Relaxed structures: C2/m CuAl(001) on Pm-3m BaNbO3(100)

2 cells of CuAl(001) on 3 of BaNbO3(100), with [010] along [010]; the film is strained by +2.8% and +0.6% in the plane and −1.3% along its normal. The learned potential PET-MAD placed the film on the substrate, for up to three pairs of terminations. DFT then relaxed up to 6 Å on each side of the interface, with the rest of the substrate held and the rest of the film rigid, and the same atoms of each slab alone.

The interface (30 Al, 9 Ba, 30 Cu, 9 Nb and 27 O atoms), relaxed in r2SCAN+rVV10:
105
Lattice="4.0871 0 0 0 12.2612 0 0 0 40.32" pbc="T T F"
O 2.041 2.039 6.562
Ba 0.006 4.086 6.647
O 2.041 6.126 6.562
Ba 0.006 8.173 6.647
O 2.041 10.213 6.562
Ba 0.006 12.26 6.647
O 0 2.042 8.576
Nb 2.043 2.041 8.576
O 2.045 4.084 8.575
O 0 6.129 8.576
Nb 2.043 6.128 8.576
O 2.045 8.171 8.575
O 0 10.216 8.576
Nb 2.043 10.215 8.576
O 2.045 12.259 8.575
O 2.043 2.043 10.627
O 2.043 6.13 10.627
O 2.043 10.217 10.627
Ba 4.085 4.083 10.661
Ba 4.085 8.17 10.661
Ba 4.085 12.257 10.661
O 2.043 0.001 12.658
Nb 2.043 2.044 12.671
O 4.086 2.044 12.656
O 2.043 4.087 12.66
Nb 2.043 6.126 12.689
O 4.086 6.131 12.678
O 2.043 8.174 12.687
Nb 2.043 10.223 12.686
O 4.086 10.218 12.674
O 2.043 2.046 14.661
O 2.043 6.075 14.738
Ba 0 8.176 14.74
O 2.043 10.278 14.728
Ba 0 4.109 14.79
Ba 0 12.24 14.785
O 2.044 8.18 16.511
O 0 2.036 16.604
Nb 2.044 2.04 16.722
O 2.044 4.124 16.819
O 0 6.182 16.844
Nb 2.044 6.185 16.822
O 0 10.17 16.83
Nb 2.044 10.174 16.82
O 2.044 12.229 16.834
Cu 0.001 2.041 18.735
Al 2.044 3.763 18.725
Al 0.001 6.642 18.742
Al 0.001 9.667 18.713
Al 2.044 0.332 18.758
Cu 2.044 8.164 18.808
Cu 2.044 5.958 19.928
Cu 2.044 10.391 19.856
Cu 0.001 4.285 20.017
Cu 0.001 12.074 20.049
Al 0.002 1.96 21.242
Al 2.045 8.093 21.313
Al 2.045 4.051 21.503
Al 0.001 10.168 21.491
Al 0.001 6.103 21.704
Al 2.045 12.193 21.702
Cu 2.045 2.086 22.9
Cu 0.002 8.227 22.907
Cu 0.001 3.784 22.96
Cu 2.045 9.9 23.022
Al 0.002 1.359 24.213
Cu 0.002 6.037 24.25
Al 2.046 7.489 24.213
Cu 2.045 12.168 24.25
Al 2.045 4.586 24.284
Al 0.001 10.717 24.284
Cu 2.045 2.186 25.501
Cu 0.002 8.316 25.501
Cu 0 3.833 25.589
Cu 2.044 9.964 25.589
Al 0.002 5.994 26.791
Al 2.046 12.125 26.791
Al 0.002 1.913 27.019
Al 2.046 8.044 27.019
Al 2.042 3.958 27.248
Al 4.086 10.088 27.248
Cu 2.046 6.12 28.447
Cu 0.002 12.251 28.447
Cu 2.045 1.638 28.536
Cu 0.001 7.769 28.536
Al 0.001 2.462 29.832
Cu 2.043 3.909 29.777
Al 0.002 5.364 29.768
Al 2.045 8.592 29.832
Cu 0 10.04 29.777
Al 2.046 11.495 29.768
Cu 0.001 0.015 31.02
Cu 2.043 1.659 31.027
Cu 2.045 6.146 31.02
Cu 0 7.79 31.027
Al 2.042 3.743 32.325
Al 4.085 9.873 32.325
Al 0.002 6.11 32.691
Al 2.045 12.24 32.691
Al 4.085 1.822 32.763
Al 2.042 7.953 32.763
Cu 4.086 4.014 33.736
Cu 2.043 10.145 33.736
Cu 2.045 5.628 33.81
Cu 0.002 11.759 33.81

The strained slab of C2/m CuAl(001) alone (30 Al and 30 Cu atoms), relaxed in r2SCAN+rVV10:
60
Lattice="4.0871 0 0 0 12.2612 0 0 0 28.8" pbc="T T F"
Cu 0.006 2.102 6.92
Al 2.049 3.484 6.915
Cu 2.049 8.233 6.92
Al 0.005 9.615 6.914
Al 2.049 0.73 7.086
Al 0.005 6.861 7.086
Cu 0.005 4.356 7.978
Cu 2.049 10.487 7.978
Cu 2.049 5.953 8.069
Cu 0.005 12.083 8.069
Al 0.006 1.975 9.36
Al 2.049 8.105 9.36
Al 2.049 4.059 9.591
Al 0.006 10.189 9.591
Al 0.006 6.07 9.833
Al 2.049 12.201 9.833
Cu 2.05 2.105 11.019
Cu 0.006 8.236 11.019
Cu 0.006 3.767 11.08
Cu 2.049 9.898 11.08
Al 0.007 1.356 12.308
Cu 0.006 6.034 12.345
Al 2.05 7.487 12.308
Cu 2.05 12.165 12.345
Al 2.049 4.583 12.379
Al 0.005 10.714 12.379
Cu 2.05 2.183 13.596
Cu 0.006 8.314 13.596
Cu 0.005 3.831 13.684
Cu 2.048 9.961 13.684
Al 0.007 5.991 14.886
Al 2.05 12.122 14.886
Al 0.007 1.91 15.114
Al 2.05 8.041 15.114
Al 2.047 3.955 15.343
Al 0.004 10.086 15.343
Cu 2.05 6.117 16.542
Cu 0.007 12.248 16.542
Cu 2.049 1.636 16.631
Cu 0.006 7.766 16.631
Al 0.006 2.459 17.927
Cu 2.048 3.906 17.872
Al 0.007 5.362 17.863
Al 2.05 8.59 17.927
Cu 0.004 10.037 17.872
Al 2.05 11.492 17.863
Cu 0.006 0.013 19.115
Cu 2.048 1.656 19.122
Cu 2.049 6.143 19.115
Cu 0.004 7.787 19.122
Al 2.046 3.74 20.42
Al 0.003 9.871 20.42
Al 0.006 6.107 20.786
Al 2.05 12.238 20.786
Al 0.003 1.819 20.858
Al 2.046 7.95 20.858
Cu 0.004 4.012 21.831
Cu 2.047 10.142 21.831
Cu 2.05 5.626 21.905
Cu 0.006 11.756 21.905

The interface (30 Al, 9 Ba, 30 Cu, 9 Nb and 27 O atoms), relaxed in r2SCAN+rVV10:
105
Lattice="4.0871 0 0 0 12.2612 0 0 0 40.32" pbc="T T F"
O 2.041 2.039 6.604
O 2.041 6.126 6.604
O 2.041 10.213 6.604
Ba 0.006 4.086 6.688
Ba 0.006 8.173 6.688
Ba 0.006 12.26 6.688
O 0 2.042 8.617
Nb 2.043 2.041 8.617
O 2.045 4.084 8.617
O 0 6.129 8.617
Nb 2.043 6.128 8.617
O 2.045 8.171 8.617
O 0 10.216 8.617
Nb 2.043 10.215 8.617
O 2.045 12.259 8.617
O 2.043 2.043 10.668
Ba 4.085 4.083 10.702
O 2.043 6.13 10.668
Ba 4.085 8.17 10.702
O 2.043 10.217 10.668
Ba 4.085 12.257 10.702
O 2.043 0.003 12.708
Nb 2.043 2.041 12.731
O 4.085 2.042 12.704
O 2.043 4.08 12.708
Nb 2.042 6.125 12.714
O 4.086 6.125 12.702
O 2.042 8.172 12.699
Nb 2.042 10.219 12.718
O 4.086 10.219 12.702
O 2.042 6.14 14.749
O 2.043 10.198 14.749
Ba 4.083 0.011 14.832
O 2.042 2.033 14.762
Ba 4.083 4.07 14.825
Ba 4.085 8.178 14.773
O 0.003 2.036 16.745
O 2.04 4.093 16.669
O 4.085 6.161 16.691
O 2.041 8.162 16.72
O 4.085 10.201 16.671
O 2.039 12.256 16.715
Nb 2.029 2.044 16.82
Nb 2.042 6.197 16.77
Nb 2.041 10.154 16.789
Cu 2.045 4.183 18.658
Cu 4.085 5.945 18.669
Cu 4.085 10.407 18.671
Cu 2.043 12.149 18.687
Al 2.045 1.982 19.843
Al 4.085 8.104 19.799
Al 2.042 10.032 19.881
Al 0.001 3.921 19.958
Al 2.041 6.167 20.115
Al 0.001 0.03 20.235
Cu 4.087 2.123 21.506
Cu 2.043 3.808 21.537
Cu 2.042 8.253 21.493
Cu 4.085 9.918 21.523
Al 2.043 1.346 22.727
Cu 2.042 6.024 22.725
Al 4.086 7.496 22.725
Al 4.086 4.557 22.805
Al 2.042 10.694 22.774
Cu 4.086 12.15 22.776
Cu 4.086 2.171 24.027
Cu 2.043 8.301 24.027
Cu 2.041 3.818 24.115
Cu 4.085 9.949 24.115
Al 2.043 5.979 25.318
Al 0 12.11 25.318
Al 2.043 1.898 25.545
Al 4.087 8.028 25.545
Al 4.083 3.943 25.774
Al 2.04 10.073 25.774
Cu 0 6.105 26.974
Cu 2.043 12.236 26.974
Cu 4.086 1.623 27.062
Cu 2.042 7.754 27.062
Cu 4.086 3.901 28.315
Al 2.043 5.354 28.279
Cu 2.043 10.032 28.315
Al 0 11.484 28.279
Al 2.042 2.45 28.35
Al 4.085 8.581 28.35
Cu 2.042 0.038 29.575
Cu 4.084 1.691 29.63
Cu 4.086 6.168 29.575
Cu 2.04 7.821 29.63
Al 4.086 3.865 30.806
Al 2.043 9.996 30.806
Al 2.045 5.874 31.052
Al 0.001 12.005 31.052
Al 2.042 1.825 31.294
Al 4.085 7.956 31.294
Cu 2.042 4.001 32.581
Cu 4.086 5.57 32.645
Cu 4.086 10.132 32.581
Cu 2.042 11.701 32.645
Al 4.086 3.088 33.572
Al 2.042 9.219 33.572
Cu 2.041 1.707 33.743
Cu 4.085 7.837 33.743
Al 4.086 0.304 33.759
Al 2.042 6.435 33.759

The strained slab of C2/m CuAl(001) alone (30 Al and 30 Cu atoms), relaxed in r2SCAN+rVV10:
60
Lattice="4.0871 0 0 0 12.2612 0 0 0 28.8" pbc="T T F"
Cu 2.027 4.291 6.925
Cu 4.07 10.422 6.925
Cu 4.07 5.853 6.969
Cu 2.027 11.984 6.969
Al 2.027 1.946 7.918
Al 4.07 3.703 7.939
Al 4.07 8.076 7.918
Al 2.027 9.834 7.939
Al 4.07 0.071 8.352
Al 2.027 6.201 8.352
Cu 4.071 2.122 9.68
Cu 2.027 3.788 9.655
Cu 2.027 8.253 9.68
Cu 4.07 9.919 9.655
Al 2.027 1.333 10.857
Al 4.071 4.531 10.913
Cu 2.027 5.996 10.912
Al 4.071 7.464 10.857
Al 2.027 10.662 10.913
Cu 4.071 12.126 10.912
Cu 4.072 2.149 12.169
Cu 2.028 8.28 12.169
Cu 2.027 3.797 12.257
Cu 4.07 9.927 12.257
Al 2.029 5.957 13.46
Al 4.072 12.088 13.46
Al 2.028 1.876 13.687
Al 4.072 8.007 13.687
Al 4.069 3.921 13.917
Al 2.025 10.051 13.917
Cu 4.072 6.083 15.116
Cu 2.029 12.214 15.116
Cu 4.071 1.602 15.204
Cu 2.028 7.732 15.204
Al 2.029 5.332 16.421
Al 4.072 11.462 16.421
Al 2.027 2.429 16.492
Cu 4.072 3.879 16.458
Al 4.071 8.559 16.492
Cu 2.028 10.01 16.458
Cu 2.028 0.016 17.718
Cu 4.071 6.147 17.718
Cu 4.069 1.669 17.773
Cu 2.026 7.8 17.773
Al 4.072 3.844 18.948
Al 2.028 9.974 18.948
Al 2.03 5.852 19.195
Al 4.074 11.983 19.195
Al 2.027 1.804 19.436
Al 4.071 7.934 19.436
Cu 2.028 3.979 20.724
Cu 4.071 10.11 20.724
Cu 4.071 5.548 20.788
Cu 2.027 11.679 20.788
Al 4.071 3.066 21.715
Al 2.028 9.197 21.715
Al 4.071 0.282 21.902
Cu 2.026 1.685 21.886
Al 2.027 6.413 21.902
Cu 4.07 7.816 21.886

The interface (30 Al, 9 Ba, 30 Cu, 9 Nb and 27 O atoms), relaxed in r2SCAN+rVV10:
105
Lattice="4.0871 0 0 0 12.2612 0 0 0 40.32" pbc="T T F"
O 2.041 2.039 6.604
O 2.041 6.126 6.604
O 2.041 10.213 6.604
Ba 0.006 4.086 6.689
Ba 0.006 8.173 6.689
Ba 0.006 12.26 6.689
O 0 2.042 8.618
Nb 2.043 2.041 8.618
O 2.045 4.084 8.617
O 0 6.129 8.618
Nb 2.043 6.128 8.618
O 2.045 8.171 8.617
O 0 10.216 8.618
Nb 2.043 10.215 8.618
O 2.045 12.259 8.617
O 2.043 2.043 10.669
Ba 4.085 4.083 10.703
O 2.043 6.13 10.669
Ba 4.085 8.17 10.703
O 2.043 10.217 10.669
Ba 4.085 12.257 10.703
O 0 2.048 12.699
Nb 2.043 2.049 12.721
O 2.043 4.093 12.706
Nb 2.043 6.129 12.739
O 4.087 6.129 12.716
O 2.043 8.166 12.706
O 0 10.21 12.697
Nb 2.044 10.209 12.721
O 2.044 12.26 12.701
O 2.044 2.046 14.737
O 2.044 10.217 14.733
Ba 0.001 -0.001 14.77
Ba 0.006 4.102 14.838
O 2.044 6.126 14.778
Ba 0.004 8.157 14.835
O 0.002 2.022 16.676
O 2.046 4.106 16.727
O 2.045 8.159 16.692
O 0.001 10.245 16.686
O 2.047 12.258 16.692
Nb 2.044 1.974 16.779
O 4.08 6.127 16.758
Nb 2.044 10.287 16.773
Nb 2.075 6.129 16.852
Cu 0.003 2.29 18.669
Cu 2.046 3.855 18.718
Cu 2.046 8.383 18.684
Cu 0.003 9.943 18.685
Al 2.047 1.442 19.783
Cu 2.045 6.126 19.783
Al 0.002 7.554 19.81
Al 2.047 10.764 19.822
Al 0.002 4.673 19.869
Cu 0.004 12.248 19.91
Cu 0.005 2.214 21.165
Cu 2.047 3.921 21.211
Cu 2.048 8.337 21.179
Cu 0.004 10.041 21.196
Al 2.05 6.055 22.37
Al 0.007 12.163 22.424
Al 2.049 1.954 22.595
Al 0.005 8.103 22.626
Al 0.005 4.048 22.844
Al 2.049 10.182 22.822
Cu 2.051 0.051 24.053
Cu 0.006 1.7 24.142
Cu 0.007 6.181 24.053
Cu 2.05 7.83 24.142
Al 2.05 2.527 25.43
Cu 0.007 3.978 25.395
Al 2.051 5.43 25.358
Al 0.006 8.657 25.43
Cu 2.05 10.108 25.395
Al 0.007 11.561 25.358
Cu 2.05 0.126 26.646
Cu 0.007 6.257 26.646
Cu 0.005 1.774 26.734
Cu 2.049 7.905 26.734
Al 0.007 3.935 27.936
Al 2.051 10.065 27.936
Al 2.051 5.984 28.164
Al 0.007 12.115 28.164
Al 2.048 1.898 28.393
Al 0.004 8.029 28.393
Cu 2.051 4.056 29.592
Cu 0.005 5.713 29.635
Cu 0.007 10.187 29.592
Cu 2.048 11.844 29.635
Al 0.006 0.369 30.935
Cu 2.047 1.831 30.884
Al 0.007 3.304 30.887
Al 2.049 6.5 30.935
Cu 0.003 7.961 30.884
Al 2.051 9.434 30.887
Cu 2.051 4.076 32.205
Cu 0.008 10.206 32.205
Cu 0.006 5.739 32.251
Cu 2.05 11.87 32.251
Al 2.045 1.847 33.434
Al 0.001 7.977 33.434
Al 0.005 3.728 33.742
Al 2.048 9.858 33.742
Al 2.047 6.064 33.756
Al 0.003 12.195 33.756

The strained slab of C2/m CuAl(001) alone (30 Al and 30 Cu atoms), relaxed in r2SCAN+rVV10:
60
Lattice="4.0871 0 0 0 12.2612 0 0 0 28" pbc="T T F"
Cu 0.027 2.393 6.462
Cu 2.07 3.734 6.489
Cu 2.07 8.523 6.462
Cu 0.027 9.865 6.489
Al 2.07 1.411 7.436
Al 0.027 7.541 7.436
Al 0.027 4.683 7.486
Al 2.07 10.814 7.486
Cu 2.07 6.122 7.614
Cu 0.027 12.252 7.614
Cu 0.027 2.206 8.93
Cu 2.07 8.337 8.93
Cu 2.07 3.929 8.96
Cu 0.026 10.059 8.96
Al 2.071 6.047 10.144
Al 0.027 12.178 10.144
Al 2.07 1.948 10.325
Al 0.027 8.079 10.325
Al 0.027 4.063 10.555
Al 2.07 10.194 10.555
Cu 2.071 0.051 11.791
Cu 0.028 6.182 11.791
Cu 0.027 1.7 11.879
Cu 2.07 7.831 11.879
Cu 0.027 3.978 13.132
Al 2.071 5.431 13.096
Cu 2.071 10.109 13.132
Al 0.028 11.561 13.096
Al 2.07 2.527 13.167
Al 0.026 8.658 13.167
Cu 2.071 0.127 14.383
Cu 0.027 6.258 14.383
Cu 0.026 1.775 14.471
Cu 2.069 7.905 14.471
Al 0.028 3.935 15.674
Al 2.071 10.066 15.674
Al 2.071 5.985 15.901
Al 0.028 12.116 15.901
Al 2.068 1.899 16.131
Al 0.025 8.03 16.131
Cu 2.071 4.057 17.329
Cu 0.028 10.188 17.329
Cu 0.025 5.714 17.372
Cu 2.069 11.845 17.372
Cu 2.067 1.831 18.622
Al 0.028 3.305 18.624
Cu 0.024 7.962 18.622
Al 2.071 9.435 18.624
Al 0.026 0.37 18.673
Al 2.07 6.501 18.673
Cu 2.072 4.077 19.943
Cu 0.028 10.207 19.943
Cu 0.026 5.74 19.988
Cu 2.07 11.87 19.988
Al 2.065 1.848 21.171
Al 0.021 7.978 21.171
Al 0.025 3.728 21.479
Al 2.067 6.065 21.494
Al 2.068 9.859 21.479
Al 0.024 12.196 21.494
